Relaxed point defects in BiScO4 (P2/c)

Each is one defect in a periodic cell, named by the atoms that it adds and removes. Nearby atoms may have rearranged, and its site needn't be the most stable one. Unless it was free, the lattice is the bulk crystal's, which may come from another functional.

Bi in place of one Sc atom (Bi17O64Sc15, charge +2), loosely relaxed in r2SCAN:
96
Lattice="9.8075 -5.8033 0.0175 -9.8075 -5.8033 -0.0175 0.2605 -5.8033 -10.6436" pbc="T T T"
O -5.779 -12.2 -10.271
O 3.961 -12.189 -10.256
O -1.106 -9.271 -10.253
O -0.907 -6.418 -10.274
O -1.08 -15.1 -10.227
O -0.85 -12.209 -10.221
O -5.992 -9.302 -10.249
O 3.821 -9.283 -10.226
Bi 0.193 -16.434 -9.328
Bi 2.68 -13.557 -9.309
Sc -2.204 -13.542 -9.311
Bi -4.641 -10.631 -9.309
Bi 0.219 -10.534 -9.336
Bi 5.14 -10.534 -9.282
Sc -2.244 -7.739 -9.326
Sc 2.68 -7.726 -9.309
O 1.545 -15.106 -8.388
O -3.542 -12.221 -8.362
O 1.399 -12.188 -8.363
O 6.21 -12.208 -8.399
O -3.369 -9.297 -8.41
O 1.538 -9.282 -8.393
O 6.465 -9.27 -8.366
O 1.331 -6.397 -8.365
O -1.106 -13.93 -7.576
O -5.851 -11.021 -7.609
O -0.898 -11.018 -7.6
O 3.946 -11.025 -7.591
O -6.022 -8.15 -7.59
O -1.154 -8.135 -7.588
O 3.764 -8.14 -7.57
O -0.952 -5.211 -7.586
Sc -2.282 -9.684 -6.662
Bi 0.154 -12.637 -6.606
Sc -7.19 -9.75 -6.602
Sc 2.608 -9.669 -6.636
Sc 7.543 -9.654 -6.627
Bi -4.7 -6.787 -6.649
Bi 0.144 -6.847 -6.643
Bi 5.065 -6.843 -6.63
O 1.505 -13.931 -5.756
O -3.429 -8.125 -5.755
O -3.634 -11.004 -5.735
O 1.272 -11.018 -5.703
O 6.196 -10.983 -5.706
O 1.47 -8.128 -5.728
O 6.387 -8.124 -5.721
O 1.266 -5.221 -5.707
O -5.905 -6.387 -4.955
O -1.029 -12.186 -4.916
O -6.099 -9.266 -4.936
O -1.212 -9.274 -4.919
O 3.684 -9.276 -4.893
O -1.02 -6.39 -4.922
O 3.879 -6.38 -4.923
O -1.188 -3.452 -4.914
Bi -4.792 -10.567 -4.009
Bi 0.084 -10.567 -3.982
Bi 5.007 -10.567 -3.984
Sc -7.249 -7.72 -4.008
Sc -2.353 -7.739 -3.996
Sc 2.542 -7.72 -3.984
Sc 7.454 -7.733 -3.979
Bi 0.092 -4.764 -3.989
O 1.22 -12.183 -3.051
O -3.497 -9.272 -3.074
O 1.391 -9.265 -3.056
O 6.288 -9.255 -3.061
O -3.687 -6.391 -3.072
O 6.129 -6.383 -3.059
O 1.415 -3.471 -3.083
O 1.198 -6.388 -3.038
O -1.075 -11.004 -2.256
O -6.178 -8.129 -2.264
O -5.974 -5.223 -2.286
O -1.098 -5.18 -2.269
O 3.826 -5.216 -2.271
O -1.286 -2.322 -2.253
O -1.279 -8.127 -2.237
O 3.594 -8.13 -2.219
Sc 2.482 -9.753 -1.39
Bi -4.853 -6.847 -1.351
Bi 4.945 -6.836 -1.37
Sc -2.428 -9.685 -1.33
Bi -0.008 -6.789 -1.346
Sc -2.444 -3.852 -1.348
Sc 2.489 -3.867 -1.339
Bi 0.034 -1.04 -1.344
O 1.144 -11.023 -0.383
O 1.315 -8.151 -0.403
O -3.554 -8.135 -0.404
O 6.206 -8.127 -0.399
O -3.757 -5.212 -0.407
O 1.153 -5.224 -0.384
O 5.996 -5.215 -0.375
O 1.335 -2.337 -0.405

Bi in place of one Sc atom (Bi17O64Sc15, charge +1, atomic moments summing to 0.9 μB), loosely relaxed in r2SCAN:
96
Lattice="9.8075 -5.8033 0.0175 -9.8075 -5.8033 -0.0175 0.2605 -5.8033 -10.6436" pbc="T T T"
O -5.774 -12.218 -10.27
O 4.026 -12.144 -10.304
O -5.971 -9.328 -10.268
O -1.102 -9.272 -10.251
O -0.898 -6.423 -10.266
O -1.08 -15.1 -10.222
O -0.861 -12.208 -10.227
O 3.825 -9.275 -10.232
Bi 0.199 -16.433 -9.319
Sc -2.201 -13.541 -9.311
Bi 2.68 -13.52 -9.309
Bi -4.648 -10.629 -9.318
Bi 0.202 -10.541 -9.31
Bi 5.158 -10.542 -9.307
Sc -2.246 -7.739 -9.325
Sc 2.68 -7.734 -9.309
O 1.523 -15.132 -8.37
O -3.55 -12.225 -8.37
O 6.222 -12.208 -8.393
O -3.369 -9.297 -8.414
O 1.534 -9.274 -8.387
O 6.461 -9.27 -8.368
O 1.327 -6.414 -8.366
O 1.334 -12.143 -8.314
O -1.127 -13.933 -7.568
O -5.858 -11.028 -7.611
O -0.953 -11.009 -7.581
O 3.948 -11.027 -7.606
O -1.154 -8.136 -7.587
O 3.765 -8.147 -7.569
O -0.961 -5.223 -7.582
O -5.998 -8.168 -7.544
Sc -2.297 -9.67 -6.659
Bi 0.135 -12.63 -6.602
Sc -7.194 -9.737 -6.613
Sc 2.606 -9.681 -6.645
Sc 7.537 -9.663 -6.632
Bi -4.708 -6.796 -6.65
Bi 0.148 -6.848 -6.644
Bi 5.059 -6.842 -6.638
O 1.491 -13.928 -5.745
O -3.639 -11.003 -5.742
O 1.264 -11.01 -5.689
O 6.188 -10.984 -5.702
O -3.423 -8.116 -5.743
O 1.471 -8.13 -5.727
O 6.384 -8.123 -5.722
O 1.268 -5.22 -5.711
O -1.033 -12.187 -4.897
O -6.108 -9.264 -4.931
O -1.215 -9.275 -4.916
O 3.689 -9.274 -4.901
O -5.913 -6.382 -4.945
O -1.018 -6.392 -4.922
O 3.879 -6.381 -4.928
O -1.192 -3.46 -4.916
Bi -4.796 -10.56 -4.018
Bi 0.088 -10.56 -3.973
Bi 4.999 -10.57 -3.979
Sc -7.255 -7.721 -4.008
Sc -2.353 -7.735 -3.996
Sc 2.549 -7.721 -3.984
Sc 7.454 -7.742 -3.979
Bi 0.1 -4.767 -3.994
O -3.494 -9.273 -3.076
O 1.399 -9.264 -3.061
O 6.292 -9.263 -3.06
O -3.69 -6.393 -3.072
O 6.133 -6.383 -3.077
O 1.41 -3.47 -3.075
O 1.22 -12.184 -3.047
O 1.206 -6.381 -3.048
O -1.07 -11.003 -2.25
O -6.179 -8.131 -2.265
O -5.976 -5.221 -2.281
O -1.09 -5.181 -2.273
O 3.835 -5.207 -2.286
O -1.284 -2.321 -2.253
O -1.285 -8.118 -2.249
O 3.608 -8.126 -2.23
Sc 2.485 -9.74 -1.381
Bi -4.857 -6.848 -1.35
Bi 4.964 -6.828 -1.373
Sc -2.413 -9.671 -1.333
Bi 0.001 -6.796 -1.345
Sc -2.439 -3.861 -1.344
Sc 2.491 -3.878 -1.331
Bi 0.04 -1.04 -1.337
O 1.149 -11.029 -0.381
O 1.291 -8.168 -0.449
O -3.554 -8.135 -0.405
O 6.227 -8.129 -0.408
O -3.747 -5.223 -0.41
O 1.151 -5.225 -0.368
O 6.052 -5.206 -0.393
O 1.335 -2.343 -0.406
